Relaxed structures from a DFT study of one CO molecule in porous organosilicate glass (SiCOH) with two methyl groups to three Si (modelled as Si27C18O45H54)

They can include metastable forms, forms that only their symmetry keeps from distorting, and reference structures, such as a clean host or a free molecule. Many lattices were held, and may come from another functional. Learned potentials proposed many of the starting structures, and made any amorphous part.

A cell of the film with one added CO (19 C, 54 H, 46 O and 27 Si atoms), relaxed in r2SCAN+rVV10:
146
Lattice="12.5733 0.129 0.0919 0.1428 13.7754 0.4231 0.101 0.4051 12.913" pbc="T T T"
O 2.609 4.581 0.311
Si 7.817 1.088 0.352
C 9.572 1.61 0.374
O 0.173 2.278 0.539
H 9.788 5.599 0.666
Si 1.857 5.931 0.775
O 0.481 8.837 0.774
O 6.874 2.306 0.891
O 0.27 5.609 0.991
Si 5.319 2.535 1.296
O 2.854 10.626 1.31
H 9.923 1.798 1.393
H 10.305 4.066 1.387
Si 11.521 8.757 1.365
O 6.179 11.454 1.353
C 10.13 5.124 1.592
O 2.231 1.17 1.689
O 7.732 13.58 1.735
Si 10.113 11.397 1.754
Si 0.748 1.748 1.946
O 4.815 1.167 2.041
H 5.494 4.898 1.956
O 10.984 10.08 2.096
Si 11.662 5.936 2.19
H 3.648 6.86 2.191
H 9.325 5.201 2.33
C 2.591 6.61 2.323
O 8.617 11.181 2.31
Si 7.29 12.143 2.328
C 5.144 3.973 2.427
O 11.429 7.536 2.412
O 10.81 12.664 2.449
Si 3.436 0.502 2.539
H 2.058 7.524 2.608
O 12.404 0.714 2.659
H 4.092 4.109 2.694
O 3.649 12.69 2.727
Si 3.006 11.198 2.812
H 8.082 2.845 3.045
O 0.814 2.969 3.007
H 2.507 5.899 3.151
H 5.715 3.82 3.346
H 5.027 9.906 3.342
O 1.515 11.291 3.465
O 12.154 5.352 3.635
Si 11.412 13.512 3.668
C 4.055 10.065 3.815
O 10.077 0.594 3.92
H 3.561 9.093 3.915
O 3.205 0.807 4.111
C 8.139 2.654 4.12
O 10.948 3.079 4.112
Si 12.377 3.832 4.133
C 6.752 12.308 4.077
H 5.821 12.867 4.181
H 7.362 1.923 4.369
Si 9.796 2.041 4.606
H 7.91 3.587 4.646
H 6.633 11.333 4.555
H 7.541 12.849 4.612
H 4.222 10.464 4.821
O 12.064 12.557 4.795
Si 0.9 11.642 4.933
Si 2.586 0.249 5.512
O 0.44 3.705 5.522
H 12.503 9.58 5.492
O 1.965 12.613 5.692
C 0.6 10.134 5.933
O 1.492 1.326 6.029
H 1.534 9.602 6.138
O 9.899 1.88 6.213
H 4.926 13.227 6.637
Si 0.873 2.659 6.705
H 12.71 10.514 6.985
H 4.377 0.953 7.051
H 10.464 4.847 7.071
H 9.11 13.028 7.112
C 4.111 13.776 7.121
H 3.017 3.688 7.306
O 12.107 2.357 7.612
Si 10.481 2.468 7.614
H 10.78 12.754 7.605
H 8.894 4.348 7.72
C 2.079 3.471 7.829
C 9.975 4.226 7.83
C 9.741 12.714 7.949
H 3.793 13.198 7.992
H 1.685 4.42 8.207
H 9.502 11.673 8.19
H 2.31 2.84 8.694
O 9.908 1.517 8.794
H 10.263 4.612 8.813
H 0.432 13.671 9.103
H 10.51 7.965 9.246
H 1.589 12.321 9.155
Si 9.475 13.779 9.425
H 2.148 13.992 9.362
C 1.336 13.293 9.592
H 5.082 1.562 9.755
O 7.164 3.718 9.797
O 7.893 13.87 9.782
H 12.492 3.614 9.898
H 4.408 4.246 9.913
H 4.757 13.628 10.053
H 3.215 5.52 10.229
C 5.092 0.597 10.273
C 10.248 7.835 10.301
H 9.164 7.944 10.399
C 7.938 3.922 10.603
H 10.518 6.815 10.594
C 4.007 4.915 10.681
O 10.274 13.182 10.713
H 11.115 3.09 10.874
C 12.107 3.55 10.919
O 10.698 10.576 10.943
H 4.81 5.592 10.989
O 0.176 8.758 11.135
Si 6.955 13.875 11.112
H 4.487 0.695 11.18
H 12.006 4.566 11.318
Si 11.121 9.054 11.352
Si 1.101 13.185 11.413
H 6.957 9.309 11.538
O 0.591 0.863 11.589
O 2.216 2.93 11.632
Si 10.888 12.033 11.642
O 7.46 1.144 11.75
O 7.007 12.379 11.755
Si 0.68 2.451 11.886
O 2.408 9.987 11.896
O 12.468 12.282 11.882
Si 3.359 3.976 12.122
O 2.442 12.623 12.145
O 4.683 11.266 12.244
Si 1.326 8.859 12.283
O 2.07 7.431 12.47
C 7.022 9.67 12.569
Si 3.124 11.244 12.637
H 9.802 2.933 12.708
Si 6.238 11.324 12.718
O 4.559 3.157 12.847
H 10.316 1.241 12.854
O 10.742 8.835 12.939
H 8.079 9.707 12.854
O 10.137 12.049 13.071
H 6.524 8.939 13.215

A cell of the film with one added CO (19 C, 54 H, 46 O and 27 Si atoms), relaxed in r2SCAN+rVV10:
146
Lattice="12.5733 0.129 0.0919 0.1428 13.7754 0.4231 0.101 0.4051 12.913" pbc="T T T"
Si 7.81 1.083 0.324
C 9.567 1.604 0.322
O 2.635 4.585 0.282
O 0.177 2.265 0.517
H 9.85 5.636 0.622
Si 1.885 5.93 0.764
O 0.485 8.846 0.769
O 6.886 2.294 0.915
O 0.3 5.603 0.983
H 9.93 1.794 1.337
Si 5.328 2.533 1.304
H 10.329 4.078 1.318
O 2.858 10.637 1.301
O 6.17 11.441 1.343
Si 11.53 8.747 1.367
C 10.158 5.133 1.545
O 2.226 1.148 1.673
O 7.743 13.557 1.685
Si 10.1 11.373 1.759
Si 0.744 1.731 1.926
O 4.809 1.169 2.046
H 5.513 4.894 1.961
O 10.974 10.058 2.105
Si 11.688 5.927 2.176
H 3.677 6.851 2.178
H 9.336 5.205 2.264
C 2.622 6.597 2.315
O 8.604 11.162 2.316
Si 7.285 12.138 2.309
C 5.154 3.974 2.432
O 11.456 7.525 2.412
O 10.796 12.646 2.443
Si 3.43 0.5 2.539
O 12.39 0.701 2.631
H 2.087 7.507 2.609
H 4.101 4.117 2.689
O 3.656 12.686 2.74
Si 3.01 11.195 2.808
O 0.812 2.949 2.99
H 8.067 2.831 3.066
H 2.546 5.881 3.138
H 5.029 9.899 3.336
H 5.715 3.819 3.357
O 1.517 11.285 3.458
O 12.162 5.336 3.62
Si 11.403 13.502 3.654
C 4.056 10.058 3.808
O 10.072 0.587 3.907
H 3.562 9.086 3.908
O 3.18 0.817 4.106
C 8.14 2.648 4.142
O 10.949 3.07 4.1
Si 12.381 3.816 4.117
C 6.752 12.339 4.055
H 5.843 12.933 4.155
H 7.364 1.921 4.407
H 6.598 11.373 4.542
Si 9.802 2.031 4.605
H 7.562 12.855 4.585
H 7.921 3.585 4.665
H 4.221 10.456 4.814
O 12.062 12.553 4.783
Si 0.896 11.636 4.924
Si 2.571 0.248 5.508
O 0.449 3.695 5.503
H 12.5 9.573 5.484
O 1.96 12.608 5.685
C 0.593 10.13 5.926
O 1.47 1.312 6.04
H 1.527 9.602 6.14
O 9.926 1.863 6.209
H 4.912 13.218 6.619
Si 0.872 2.664 6.7
H 4.384 0.955 7.022
H 12.697 10.514 6.973
H 10.23 4.845 7.146
H 9.091 12.991 7.109
C 4.106 13.778 7.106
H 3.032 3.678 7.267
Si 10.476 2.446 7.626
O 12.105 2.406 7.623
H 10.742 12.652 7.62
C 2.098 3.477 7.802
H 8.765 4.177 7.892
C 9.86 4.156 7.913
C 9.698 12.653 7.953
H 3.792 13.213 7.985
H 1.715 4.435 8.168
H 9.415 11.623 8.192
H 2.331 2.857 8.674
O 9.949 1.445 8.782
H 10.181 4.534 8.889
H 0.409 13.606 9.073
H 1.578 12.268 9.158
H 10.516 7.947 9.251
H 2.121 13.949 9.322
Si 9.459 13.737 9.42
C 1.317 13.248 9.571
H 5.039 1.534 9.691
O 7.876 13.882 9.765
H 12.516 3.646 9.883
H 4.534 4.208 9.949
H 4.736 13.592 10.047
H 3.206 5.37 10.113
C 5.066 0.587 10.24
C 10.252 7.815 10.304
H 9.169 7.935 10.402
C 4.025 4.88 10.647
H 10.512 6.792 10.593
O 10.227 13.136 10.721
H 11.14 3.181 10.887
C 12.15 3.599 10.912
O 10.71 10.55 10.947
H 4.733 5.656 10.952
H 4.462 0.707 11.147
O 0.185 8.736 11.136
Si 6.933 13.893 11.093
H 12.097 4.619 11.312
Si 11.131 9.029 11.356
Si 1.085 13.183 11.394
O 0.58 0.878 11.532
H 6.961 9.333 11.494
O 2.246 2.908 11.636
Si 10.875 12.008 11.647
O 7.415 1.181 11.725
C 7.898 5.007 11.755
O 6.995 12.403 11.751
Si 0.697 2.457 11.864
O 2.402 9.999 11.887
O 12.448 12.292 11.886
Si 3.385 3.965 12.108
O 2.425 12.634 12.14
O 4.675 11.277 12.226
O 7.105 5.624 12.288
Si 1.333 8.861 12.281
O 2.093 7.443 12.473
C 7.029 9.686 12.528
Si 3.118 11.257 12.627
H 9.792 2.925 12.653
Si 6.231 11.334 12.7
H 10.306 1.235 12.795
O 4.586 3.159 12.845
H 8.087 9.742 12.803
O 10.752 8.811 12.943
O 10.125 12.008 13.075
H 6.552 8.942 13.172

A cell of the film with one added CO (19 C, 54 H, 46 O and 27 Si atoms), relaxed in r2SCAN+rVV10:
146
Lattice="12.5733 0.129 0.0919 0.1428 13.7754 0.4231 0.101 0.4051 12.913" pbc="T T T"
Si 7.789 1.09 0.332
C 9.545 1.613 0.32
O 2.644 4.601 0.293
O 0.181 2.268 0.516
H 9.806 5.638 0.668
Si 1.893 5.945 0.771
O 0.488 8.857 0.764
O 6.872 2.295 0.94
O 0.306 5.619 0.98
H 9.917 1.796 1.333
Si 5.316 2.524 1.339
H 10.366 4.082 1.313
O 2.866 10.62 1.298
O 6.186 11.409 1.334
Si 11.531 8.756 1.36
C 10.168 5.128 1.567
O 2.235 1.154 1.67
Si 10.104 11.384 1.741
O 7.725 13.553 1.681
Si 0.753 1.736 1.923
H 5.504 4.888 1.997
O 4.811 1.16 2.091
O 10.98 10.073 2.097
Si 11.696 5.939 2.179
H 3.676 6.864 2.206
H 9.371 5.153 2.316
C 2.618 6.613 2.327
O 8.616 11.175 2.325
Si 7.282 12.13 2.305
O 11.467 7.538 2.413
O 10.802 12.671 2.4
Si 3.421 0.487 2.547
C 5.138 3.967 2.464
O 12.404 0.705 2.635
H 2.083 7.527 2.608
H 4.083 4.114 2.713
C 8.181 8.171 2.674
O 3.648 12.677 2.725
Si 2.998 11.187 2.804
O 0.824 2.957 2.984
H 8.075 2.864 3.072
H 2.525 5.902 3.153
H 5.691 3.812 3.394
H 5.011 9.895 3.359
O 1.498 11.288 3.436
O 12.181 5.346 3.622
O 7.509 8.335 3.576
Si 11.4 13.51 3.63
C 4.033 10.057 3.821
O 10.069 0.603 3.876
H 3.542 9.085 3.925
C 6.736 12.311 4.049
O 3.144 0.782 4.113
C 8.153 2.672 4.146
O 10.963 3.08 4.099
Si 12.397 3.823 4.116
H 5.803 12.867 4.15
H 7.373 1.949 4.41
H 6.621 11.337 4.532
Si 9.813 2.04 4.594
H 7.524 12.857 4.582
H 7.944 3.607 4.677
H 4.193 10.463 4.826
O 12.032 12.54 4.755
Si 0.862 11.617 4.9
H 12.454 9.551 5.411
Si 2.534 0.213 5.513
O 0.467 3.692 5.501
O 1.916 12.576 5.69
C 0.545 10.094 5.872
O 1.44 1.286 6.043
H 1.475 9.557 6.082
O 9.947 1.849 6.195
H 4.876 13.181 6.615
Si 0.875 2.654 6.7
H 12.642 10.46 6.921
H 4.343 0.902 7.044
H 10.228 4.831 7.09
H 9.047 13.008 7.104
C 4.068 13.73 7.111
H 3.057 3.624 7.255
Si 10.477 2.447 7.614
O 12.107 2.422 7.631
H 10.703 12.661 7.595
C 2.123 3.442 7.795
H 8.766 4.191 7.864
C 9.86 4.161 7.876
C 9.663 12.666 7.94
H 3.755 13.147 7.979
H 1.764 4.406 8.169
H 9.378 11.636 8.181
H 2.348 2.813 8.664
O 9.944 1.454 8.772
H 10.197 4.559 8.838
H 0.399 13.583 9.076
H 10.513 7.961 9.24
H 1.564 12.244 9.177
H 2.113 13.926 9.315
Si 9.445 13.748 9.412
C 1.308 13.231 9.576
H 5.024 1.539 9.691
O 7.867 13.905 9.769
H 12.516 3.693 9.893
H 4.534 4.182 9.964
H 4.732 13.594 10.035
C 5.052 0.589 10.235
H 3.337 5.471 10.19
C 10.27 7.814 10.296
H 9.186 7.905 10.414
H 10.559 6.795 10.573
C 4.102 4.874 10.694
O 10.219 13.137 10.704
H 11.139 3.173 10.869
C 12.137 3.616 10.916
O 10.723 10.554 10.932
H 4.894 5.554 11.023
H 4.442 0.7 11.139
O 0.195 8.737 11.131
Si 6.921 13.906 11.094
H 12.057 4.625 11.337
Si 11.141 9.033 11.348
H 6.951 9.381 11.411
Si 1.075 13.193 11.4
O 0.584 0.899 11.516
O 2.238 2.942 11.626
Si 10.866 12.012 11.636
O 7.391 1.195 11.732
O 6.997 12.415 11.748
Si 0.696 2.476 11.859
O 2.401 10.015 11.876
O 12.431 12.315 11.901
Si 3.394 3.969 12.13
O 4.666 11.315 12.216
O 2.407 12.646 12.162
Si 1.34 8.871 12.279
O 2.11 7.459 12.48
C 6.983 9.677 12.464
Si 3.112 11.269 12.626
H 9.761 2.942 12.66
Si 6.225 11.337 12.681
H 10.284 1.252 12.779
H 8.028 9.671 12.793
O 4.555 3.131 12.89
O 10.759 8.821 12.934
H 6.443 8.92 13.043
O 10.1 11.999 13.057

A cell of the film with one added CO (19 C, 54 H, 46 O and 27 Si atoms), relaxed in r2SCAN+rVV10:
146
Lattice="12.5733 0.129 0.0919 0.1428 13.7754 0.4231 0.101 0.4051 12.913" pbc="T T T"
C 9.473 1.626 0.169
Si 7.741 1.075 0.361
H 10.006 5.329 0.411
H 6.302 8.599 0.446
O 0.336 2.311 0.457
Si 1.995 6.011 0.584
O 0.354 8.819 0.727
O 0.459 5.524 0.833
O 6.842 2.259 1.042
H 10.667 3.808 1.024
H 9.946 1.797 1.139
Si 5.257 2.462 1.335
C 10.37 4.818 1.31
Si 11.415 8.561 1.289
O 2.703 10.723 1.4
O 6.093 11.556 1.378
O 2.091 0.813 1.705
O 7.833 13.542 1.741
Si 0.648 1.521 1.823
Si 10.043 11.199 1.928
O 4.709 1.056 1.961
H 9.545 4.749 2.025
Si 11.809 5.717 1.995
H 3.741 7.037 1.987
H 5.329 4.795 2.125
C 2.708 6.704 2.132
O 10.743 9.759 2.111
O 12.067 0.553 2.166
O 11.439 7.282 2.264
O 8.483 11.064 2.301
Si 7.26 12.153 2.345
H 2.114 7.572 2.44
C 4.981 3.837 2.524
Si 3.384 0.39 2.584
H 3.912 3.931 2.739
Si 2.973 11.123 2.945
H 2.692 5.982 2.954
O 10.76 12.198 2.954
O 3.712 12.57 2.989
O 0.679 2.562 3.06
H 7.91 2.739 3.223
H 4.96 9.71 3.266
O 12.302 5.127 3.435
H 5.5 3.648 3.468
O 1.53 11.252 3.698
Si 11.38 13.475 3.683
C 4.012 9.863 3.79
O 10.033 0.584 3.872
H 3.493 8.902 3.851
O 3.181 0.9 4.107
O 10.83 3.086 4.15
Si 12.343 3.65 4.083
C 6.754 12.398 4.093
H 6.044 13.222 4.191
C 8.045 2.556 4.293
H 6.313 11.5 4.532
H 7.308 1.804 4.597
Si 9.746 1.979 4.654
H 7.655 12.652 4.664
H 7.83 3.484 4.833
H 4.235 10.186 4.813
O 12.35 13.017 4.892
Si 0.981 11.837 5.119
O 0.421 3.604 5.463
O 1.302 6.961 5.451
Si 2.741 0.346 5.577
H 12.175 10.037 5.819
O 2.185 12.659 5.846
C 0.264 6.768 5.872
O 1.656 1.373 6.198
O 9.957 1.731 6.243
C 0.4 10.48 6.211
H 1.22 9.792 6.44
H 5.128 13.338 6.548
Si 0.886 2.687 6.736
H 4.701 1.165 6.819
H 10.277 4.744 7.038
C 4.383 13.966 7.049
H 12.59 11 7.25
H 2.899 3.966 7.282
H 9.138 12.879 7.315
O 12.133 2.337 7.638
Si 10.501 2.374 7.638
C 1.986 3.686 7.818
H 8.804 4.138 7.819
C 9.898 4.102 7.841
H 10.747 12.517 7.938
H 4.153 13.504 8.01
H 1.497 4.61 8.144
C 9.687 12.572 8.21
H 9.354 11.569 8.497
H 2.276 3.128 8.716
O 9.962 1.431 8.839
H 10.229 4.527 8.793
H 10.479 8.364 9.043
H 0.569 13.481 8.987
H 1.75 12.179 9.261
H 2.256 13.88 9.297
H 4.897 1.38 9.574
C 1.451 13.187 9.566
Si 9.415 13.767 9.582
H 12.476 3.822 9.873
H 4.76 3.946 9.855
H 3.668 5.34 9.929
O 7.822 13.966 9.851
C 10.215 8.067 10.062
H 4.631 13.432 10.129
C 4.946 0.502 10.226
H 10.5 7.019 10.193
H 9.129 8.142 10.169
C 4.362 4.726 10.511
H 5.197 5.362 10.822
C 12.191 3.786 10.927
H 11.168 3.403 10.984
O 10.086 13.254 10.974
H 4.344 0.705 11.118
O 12.694 9.004 11.15
O 10.626 10.681 11.116
Si 6.818 13.881 11.133
H 12.21 4.804 11.332
Si 11.063 9.121 11.293
O 0.606 1.029 11.356
Si 1.108 13.283 11.371
O 2.312 3.032 11.506
H 6.763 9.287 11.648
O 7.182 1.159 11.83
Si 0.771 2.582 11.777
Si 10.86 12.128 11.813
O 6.914 12.372 11.752
O 2.268 10.164 11.938
O 12.439 12.44 11.864
Si 3.53 3.999 11.979
Si 1.244 8.961 12.231
O 2.061 7.567 12.331
O 4.569 11.333 12.339
O 2.382 12.78 12.257
H 9.61 2.961 12.51
H 10.162 1.276 12.55
C 6.882 9.694 12.657
Si 3.011 11.368 12.732
O 4.585 3.127 12.845
O 10.685 8.658 12.828
Si 6.135 11.37 12.767
O 2.955 5.169 12.949
H 7.95 9.723 12.893
O 10.288 12.12 13.319

A cell of the film with one added CO (19 C, 54 H, 46 O and 27 Si atoms), relaxed in r2SCAN+rVV10:
146
Lattice="12.5733 0.129 0.0919 0.1428 13.7754 0.4231 0.101 0.4051 12.913" pbc="T T T"
O 2.676 4.604 0.225
Si 7.833 1.11 0.33
C 9.587 1.637 0.304
O 0.231 2.28 0.504
H 9.865 5.58 0.665
Si 1.929 5.942 0.724
O 0.523 8.859 0.756
O 6.906 2.311 0.932
O 0.346 5.616 0.961
H 9.972 1.808 1.314
Si 5.345 2.518 1.323
O 2.886 10.629 1.296
O 6.21 11.469 1.344
H 10.407 4.051 1.379
Si 11.568 8.757 1.353
C 10.22 5.108 1.588
O 2.274 1.142 1.658
O 7.79 13.579 1.692
Si 10.137 11.386 1.751
Si 0.798 1.74 1.911
H 5.468 4.88 2.021
O 4.851 1.139 2.056
H 3.73 6.851 2.147
O 11.007 10.067 2.094
Si 11.75 5.934 2.172
H 9.421 5.174 2.333
C 2.678 6.579 2.281
O 8.644 11.184 2.32
Si 7.326 12.161 2.313
O 11.502 7.531 2.397
O 10.842 12.661 2.425
Si 3.462 0.481 2.537
C 5.137 3.938 2.47
O 12.434 0.719 2.615
H 2.135 7.468 2.622
H 4.08 4.045 2.737
O 3.678 12.667 2.743
Si 3.023 11.181 2.807
H 8.155 2.91 3.03
O 0.882 2.958 2.974
H 2.62 5.823 3.068
H 5.039 9.883 3.344
H 5.703 3.779 3.391
O 1.526 11.275 3.446
O 12.256 5.353 3.615
Si 11.443 13.524 3.635
C 4.062 10.04 3.81
O 10.114 0.624 3.875
H 3.569 9.067 3.906
O 3.2 0.8 4.101
C 8.219 2.718 4.105
O 11.043 3.087 4.139
Si 12.474 3.833 4.119
C 6.788 12.354 4.059
H 5.874 12.94 4.16
H 7.429 2.002 4.36
H 6.641 11.384 4.542
Si 9.86 2.063 4.59
H 8.011 3.654 4.635
H 7.593 12.874 4.591
H 4.221 10.437 4.819
O 12.091 12.579 4.772
Si 0.907 11.632 4.913
Si 2.591 0.226 5.5
O 0.573 3.716 5.495
H 12.455 9.596 5.452
O 3.268 5.703 5.696
O 1.991 12.579 5.679
C 0.565 10.128 5.904
O 1.478 1.283 6.023
C 2.547 6.54 5.96
H 1.481 9.568 6.112
O 9.939 1.864 6.195
H 4.941 13.227 6.615
Si 0.925 2.651 6.69
H 4.383 0.948 7.033
H 12.672 10.513 6.953
H 10.264 4.848 7.09
H 9.107 13.012 7.113
C 4.123 13.767 7.104
H 3.126 3.523 7.353
O 12.131 2.431 7.584
Si 10.503 2.46 7.601
H 10.764 12.676 7.608
C 2.156 3.383 7.842
H 8.806 4.214 7.873
C 9.899 4.177 7.876
C 9.723 12.676 7.951
H 3.815 13.186 7.976
H 1.824 4.361 8.206
H 9.445 11.645 8.194
H 2.306 2.74 8.717
O 9.99 1.469 8.772
H 10.247 4.568 8.836
H 0.433 13.588 9.073
H 10.568 7.965 9.232
H 1.587 12.239 9.172
H 2.151 13.915 9.306
Si 9.497 13.762 9.419
C 1.34 13.228 9.571
H 5.07 1.547 9.682
O 7.918 13.911 9.774
H 12.546 3.673 9.875
H 4.534 4.099 9.907
H 4.781 13.602 10.021
H 3.386 5.43 10.131
C 5.097 0.596 10.225
C 10.309 7.822 10.286
H 9.223 7.905 10.386
C 4.144 4.82 10.632
H 10.603 6.807 10.571
O 10.274 13.16 10.715
H 11.177 3.149 10.859
C 12.173 3.6 10.9
H 4.965 5.479 10.929
O 10.734 10.567 10.935
H 4.482 0.705 11.125
O 0.22 8.767 11.119
Si 6.964 13.913 11.094
H 12.086 4.611 11.315
Si 11.166 9.047 11.342
Si 1.113 13.187 11.397
O 0.608 0.887 11.52
H 6.996 9.36 11.497
O 2.279 2.916 11.602
Si 10.904 12.021 11.642
O 7.428 1.201 11.735
O 7.031 12.422 11.748
Si 0.733 2.466 11.848
O 2.439 10.021 11.871
O 12.478 12.298 11.896
Si 3.433 3.952 12.089
O 4.709 11.306 12.231
O 2.454 12.65 12.15
Si 1.369 8.884 12.263
O 2.129 7.465 12.444
C 7.059 9.71 12.532
Si 3.151 11.272 12.626
H 10.317 1.277 12.749
H 9.801 2.97 12.651
Si 6.265 11.358 12.703
H 8.116 9.764 12.813
O 4.592 3.13 12.869
O 10.791 8.824 12.929
O 10.147 12.017 13.067
H 6.577 8.965 13.173

A cell of the film with one added CO (19 C, 54 H, 46 O and 27 Si atoms), relaxed in r2SCAN+rVV10:
146
Lattice="12.5733 0.129 0.0919 0.1428 13.7754 0.4231 0.101 0.4051 12.913" pbc="T T T"
O 2.619 4.582 0.302
Si 7.76 1.062 0.37
C 9.517 1.585 0.357
O 0.157 2.239 0.546
H 9.777 5.593 0.707
Si 1.859 5.92 0.783
O 0.453 8.84 0.787
O 6.84 2.269 0.972
O 0.275 5.581 0.999
O 2.814 10.616 1.318
H 9.889 1.767 1.369
Si 5.283 2.493 1.369
H 10.311 4.046 1.387
Si 11.502 8.728 1.392
O 6.141 11.407 1.364
C 10.135 5.1 1.617
O 2.203 1.107 1.696
O 7.702 13.531 1.728
Si 10.068 11.352 1.784
Si 0.725 1.699 1.952
H 5.446 4.86 2.029
O 4.781 1.126 2.118
O 10.936 10.034 2.135
Si 11.675 5.905 2.207
H 3.642 6.859 2.201
C 2.588 6.596 2.333
O 8.573 11.137 2.344
Si 7.247 12.105 2.339
H 9.344 5.158 2.372
O 11.45 7.504 2.437
C 5.097 3.934 2.497
O 10.762 12.628 2.464
Si 3.392 0.455 2.581
H 2.046 7.505 2.618
O 12.366 0.673 2.658
H 4.042 4.066 2.755
Si 2.961 11.158 2.832
O 3.625 12.643 2.777
O 0.805 2.915 3.017
H 8.057 2.847 3.104
C 7.491 8.313 3.093
H 2.512 5.886 3.162
H 5.659 3.784 3.423
H 4.962 9.836 3.353
O 8.474 7.944 3.526
O 1.465 11.264 3.473
O 12.175 5.313 3.646
Si 11.37 13.483 3.676
C 3.993 10.008 3.828
O 10.042 0.581 3.919
H 3.491 9.041 3.931
O 3.114 0.766 4.144
O 10.945 3.055 4.133
Si 12.382 3.792 4.146
C 6.707 12.277 4.086
C 8.133 2.659 4.179
H 5.79 12.857 4.193
H 7.351 1.938 4.445
Si 9.79 2.021 4.631
H 6.564 11.3 4.555
H 7.51 12.794 4.626
H 7.926 3.596 4.706
H 4.166 10.407 4.834
O 12.014 12.528 4.808
Si 0.841 11.597 4.942
O 0.451 3.664 5.532
H 12.431 9.532 5.459
O 1.905 12.551 5.725
C 0.525 10.075 5.916
Si 2.658 13.968 5.97
O 1.418 1.258 6.084
H 1.455 9.537 6.122
O 9.922 1.833 6.233
H 4.864 13.17 6.639
Si 0.854 2.63 6.735
H 12.627 10.442 6.967
H 4.329 0.892 7.067
H 10.205 4.812 7.121
H 9.03 12.986 7.145
C 4.057 13.717 7.138
H 3.033 3.608 7.286
H 10.686 12.644 7.639
Si 10.454 2.43 7.65
O 12.083 2.402 7.667
C 2.1 3.422 7.829
C 9.838 4.145 7.91
H 8.744 4.175 7.9
C 9.646 12.647 7.983
H 3.751 13.135 8.009
H 1.737 4.386 8.201
H 9.363 11.617 8.226
H 2.33 2.796 8.698
O 9.917 1.438 8.809
H 10.177 4.546 8.87
H 0.363 13.583 9.096
H 1.522 12.237 9.181
H 10.471 7.945 9.274
H 2.079 13.915 9.332
Si 9.421 13.732 9.452
C 1.272 13.222 9.591
H 4.999 1.508 9.721
O 7.842 13.882 9.805
H 12.486 3.67 9.925
H 4.496 4.137 9.975
H 4.702 13.565 10.071
H 3.326 5.447 10.216
C 5.025 0.56 10.269
C 10.223 7.797 10.329
H 9.139 7.889 10.442
H 10.51 6.777 10.603
C 4.084 4.833 10.712
O 10.194 13.126 10.748
H 11.109 3.143 10.898
C 12.107 3.588 10.948
H 4.892 5.497 11.037
O 10.672 10.535 10.974
Si 6.893 13.875 11.129
H 4.415 0.675 11.171
O 12.721 8.852 11.25
H 12.024 4.595 11.372
Si 11.094 9.013 11.383
Si 1.047 13.169 11.415
O 0.553 0.87 11.545
H 6.911 9.327 11.483
O 2.209 2.913 11.649
Si 10.838 11.993 11.673
O 7.361 1.159 11.773
O 6.966 12.38 11.776
Si 0.667 2.446 11.888
O 2.365 9.991 11.899
O 12.411 12.282 11.915
Si 3.367 3.938 12.15
O 4.636 11.275 12.248
O 2.386 12.623 12.163
Si 1.299 8.852 12.299
O 2.062 7.435 12.493
C 6.962 9.653 12.527
Si 3.079 11.246 12.647
H 9.735 2.914 12.697
Si 6.192 11.311 12.719
H 10.253 1.223 12.815
H 8.015 9.673 12.83
O 4.522 3.101 12.92
O 10.72 8.791 12.971
H 6.447 8.909 13.143
O 10.088 11.988 13.102
